Relaxed structures from a DFT study of the aqueous equilibrium [MoF5(H2O)]²⁻ + F⁻ ⇌ [MoF6]³⁻ + H2O

They can include metastable forms and fragments. Learned potentials proposed many of the starting structures.

A dissolved species (6 F and 1 Mo atoms, charge -3, quartet), relaxed in B3LYP-D4 in a continuum of water:
7
pbc="F F F"
Mo 0 0 0
F -0.776 1.326 1.407
F -0.948 1.06 -1.522
F 0.948 -1.06 1.522
F -1.682 -1.209 0.211
F 1.682 1.208 -0.211
F 0.777 -1.326 -1.407

A dissolved species with 12 outer waters (6 F, 24 H, 1 Mo and 12 O atoms, charge -3, quartet), relaxed in B3LYP-D4 in a continuum of water:
43
pbc="F F F"
Mo 0.942 0.353 -0.496
F -1.005 0.37 -1.242
F 0.522 -1.413 0.525
F 1.366 2.117 -1.522
F 0.321 1.466 1.151
F 1.566 -0.754 -2.148
F 2.886 0.334 0.253
O 3.906 -3.225 -0.376
H 3.907 -2.936 0.571
H 4.286 -4.115 -0.359
O 5.06 -4.062 4.113
H 4.233 -4.195 4.628
H 5.272 -4.936 3.753
O 3.888 -2.348 2.228
H 4.39 -2.945 2.827
H 2.968 -2.409 2.568
O -1.843 4.037 -0.977
H -2.449 4.786 -1.075
H -1.687 3.722 -1.901
O 0.083 -0.424 4.177
H 0.56 -1.261 3.956
H -0.052 -0.458 5.136
O 2.604 -4.218 5.46
H 2.25 -5.107 5.624
H 2.604 -3.786 6.33
O -3.901 2.84 -4.591
H -4.318 3.731 -4.581
H -3.861 2.579 -5.539
O -1.414 3.1 -3.538
H -2.308 3.015 -3.964
H -0.936 3.744 -4.082
O -5.014 5.395 -4.432
H -5.936 5.431 -4.731
H -4.548 6.017 -5.014
O -3.704 2.007 -7.249
H -3.266 2.659 -7.819
H -4.562 1.853 -7.675
O 1.393 -2.731 3.457
H 0.802 -3.303 2.944
H 1.732 -3.292 4.194
O -2.315 -0.36 2.794
H -1.474 -0.398 3.309
H -2.945 -0.879 3.316

A dissolved species with 12 outer waters (6 F, 24 H, 1 Mo and 12 O atoms, charge -3, quartet), relaxed in B3LYP-D4 in a continuum of water:
43
pbc="F F F"
Mo -0.56 0.581 0.798
F -2.041 1.703 1.74
F -1.171 1.313 -1.06
F 0.09 -0.127 2.623
F -1.889 -1.02 0.656
F 0.704 2.194 0.997
F 0.892 -0.556 -0.164
O 1.02 -0.304 -3.925
H 1.211 -0.103 -4.853
H 1.131 0.558 -3.445
O -2.205 -2.453 -1.575
H -2.073 -1.739 -2.244
H -2.169 -1.961 -0.721
O 1.939 -3.621 -3.461
H 1.424 -3.377 -2.651
H 2.244 -4.525 -3.293
O -1.69 -0.265 -3.182
H -1.564 0.331 -2.408
H -0.781 -0.364 -3.543
O 0.508 -2.98 -1.223
H -0.458 -2.925 -1.411
H 0.708 -2.098 -0.831
O 1.042 2.012 -2.504
H 0.241 1.824 -1.965
H 1.77 2.094 -1.844
O 2.904 2.311 -0.436
H 3.286 1.44 -0.188
H 2.104 2.358 0.145
O 2.651 0.148 3.177
H 2.886 -0.559 3.795
H 1.68 0.029 3.007
O -3.219 -1.722 2.896
H -2.737 -1.51 2.065
H -3.198 -0.875 3.391
O -3.048 0.864 4.045
H -2.642 1.21 3.213
H -2.341 0.911 4.705
O 3.455 -0.286 0.524
H 3.319 -0.141 1.488
H 2.539 -0.464 0.207
O -1.674 4.265 2.414
H -2.482 4.505 2.89
H -1.808 3.324 2.155
